Relaxed surfaces of RuMg7Mo16O56 (P1)

Miller indices refer to the conventional cell with roughly a = 8.1 Å, b = 11.4 Å, c = 15.4 Å, alpha = 90.0°, beta = 114.7°, gamma = 90.0°. A slab's termination, or an adsorbate's site, needn't be the most stable one. Unless it was free, the lattice is the bulk crystal's, which may come from another functional.

A (001) slab (7 Mg, 16 Mo, 56 O and 1 Ru atoms), relaxed in r2SCAN with the first 32 atoms held:
80
Lattice="8.1316 0 0 0.05 11.4133 0 0 0 26.5192" pbc="T T F"
Mo 7.859 3.554 11.353
Mo 7.844 9.267 11.398
Mo 3.401 9.313 11.507
Mo 3.409 3.577 11.562
O 1.54 3.495 11.828
O 1.538 9.308 11.813
O 4.14 7.807 11.947
O 6.997 2.156 11.988
O 7.136 4.974 12.032
Mg 5.656 6.404 12.021
O 7.089 10.721 12
Ru 5.618 0.711 12.062
O 4.192 2.097 12.073
O 7.05 7.911 12.174
O 4.222 4.942 12.386
O 4.268 10.654 12.352
O 5.713 0.721 14.131
O 5.703 6.454 14.143
O 2.909 9.191 14.347
O 2.884 3.486 14.391
O 2.794 0.694 14.513
O 5.786 3.568 14.534
Mg 4.285 4.986 14.486
O 2.799 6.396 14.53
O 5.807 9.291 14.535
Mg 4.306 10.673 14.486
O 0.246 2.126 14.696
O 0.281 7.842 14.729
Mo 6.521 2.078 15.011
Mo 6.542 7.788 14.978
Mo 2.068 2.133 15.133
Mo 2.101 7.852 15.134
O 0.779 2.028 7.399
O 0.83 4.906 7.417
O 6.069 4.928 7.526
O 0.817 7.739 7.465
O 0.839 10.605 7.465
O 6.075 7.735 7.554
O 6.048 2.032 7.693
Mg 7.516 3.481 7.691
Mg 7.533 9.182 7.732
O 6.087 10.639 7.667
O 3.473 6.351 7.793
O 3.417 0.66 7.855
Mo 1.536 0.629 8.132
Mo 1.595 6.314 8.12
Mo 5.298 6.327 8.223
Mo 5.239 0.626 8.331
O 7.642 3.579 9.643
O 7.579 9.153 9.698
O 1.212 0.671 9.808
O 1.321 6.291 9.804
O 3.645 9.519 9.842
O 3.695 3.749 9.898
O 5.547 6.328 9.94
O 5.423 0.623 10.07
O 4.428 5.058 16.563
O 6.273 7.581 16.643
O 4.445 10.766 16.559
O 6.236 1.855 16.669
O 0.504 5.078 16.703
O 0.543 10.831 16.706
O 2.325 2.213 16.838
O 2.387 7.958 16.833
Mo 4.667 5.087 18.279
Mo 4.692 10.795 18.276
Mo 0.234 5.104 18.387
Mo 0.262 10.821 18.389
O 6.49 5.062 18.724
O 6.516 10.773 18.715
Mg 2.419 2.244 18.804
Mg 2.448 7.953 18.797
O 3.861 0.788 18.945
O 3.885 6.494 18.947
O 3.883 3.687 18.954
O 0.999 6.534 19.046
O 3.913 9.396 18.959
O 0.971 0.827 19.077
O 1.015 3.698 19.078
O 1.041 9.406 19.062

A (001) slab (7 Mg, 16 Mo, 56 O and 1 Ru atoms), relaxed in r2SCAN with the first 32 atoms held:
80
Lattice="8.1316 0 0 0.05 11.4133 0 0 0 26.5189" pbc="T T F"
Mo 4.658 4.978 11.376
Mo 4.691 10.677 11.378
Mo 0.213 4.937 11.522
Mo 0.244 10.656 11.53
O 6.477 4.975 11.789
O 6.51 10.681 11.802
O 0.958 6.445 11.933
O 0.919 0.748 11.978
Mg 2.45 2.118 12.029
O 3.947 3.525 11.978
Mg 2.47 7.834 12.026
O 3.979 9.23 11.99
O 3.834 0.61 12.142
O 3.857 6.325 12.15
O 1.045 3.606 12.371
O 1.073 9.33 12.388
O 2.5 2.081 14.133
O 2.52 7.791 14.138
O 7.854 5.092 14.325
O 7.879 10.794 14.44
Mg 1.106 3.577 14.478
O 2.634 4.957 14.508
O 7.751 7.882 14.529
Mg 1.126 9.285 14.508
O 7.748 2.18 14.645
O 2.65 10.66 14.575
O 5.23 6.42 14.728
O 5.184 0.733 14.755
Mo 3.32 0.76 15.012
Mo 3.358 6.455 14.976
Mo 7.052 6.422 15.129
Mo 7.004 0.721 15.205
O 5.729 3.675 7.437
O 5.755 9.382 7.426
O 5.714 0.84 7.461
O 2.843 0.861 7.545
O 5.739 6.547 7.466
O 2.867 6.57 7.545
O 2.841 3.667 7.581
O 2.868 9.376 7.568
Mg 4.305 5.111 7.712
Mg 4.332 10.817 7.711
O 0.236 2.222 7.801
O 0.263 7.935 7.802
Mo 6.491 2.259 8.129
Mo 6.517 7.97 8.125
Mo 2.061 2.254 8.24
Mo 2.09 7.968 8.235
O 4.379 5.089 9.677
O 4.416 10.779 9.677
O 6.21 2.269 9.812
O 6.236 7.992 9.808
O 0.47 4.705 9.86
O 2.344 7.93 9.949
O 0.523 10.444 9.868
O 2.311 2.204 9.954
O 1.24 3.587 16.537
O 5.358 3.531 16.64
O 3.074 6.644 16.641
O 1.255 9.124 16.551
O 3.027 0.995 16.671
O 5.412 9.097 16.664
O 7.342 6.303 16.827
O 7.186 0.576 16.941
Mo 1.449 3.466 18.251
Mo 5.13 3.471 18.328
Mo 1.478 9.135 18.266
Mo 5.166 9.142 18.35
O 3.269 3.454 18.734
O 3.301 9.205 18.733
Ru 7.338 0.593 18.836
O 0.623 2.02 18.814
Mg 7.365 6.298 18.797
O 0.66 10.567 18.871
O 5.936 2.027 18.955
O 0.659 4.833 18.992
O 5.919 4.868 19.032
O 0.689 7.745 18.967
O 5.976 10.579 18.987
O 5.939 7.736 19.055
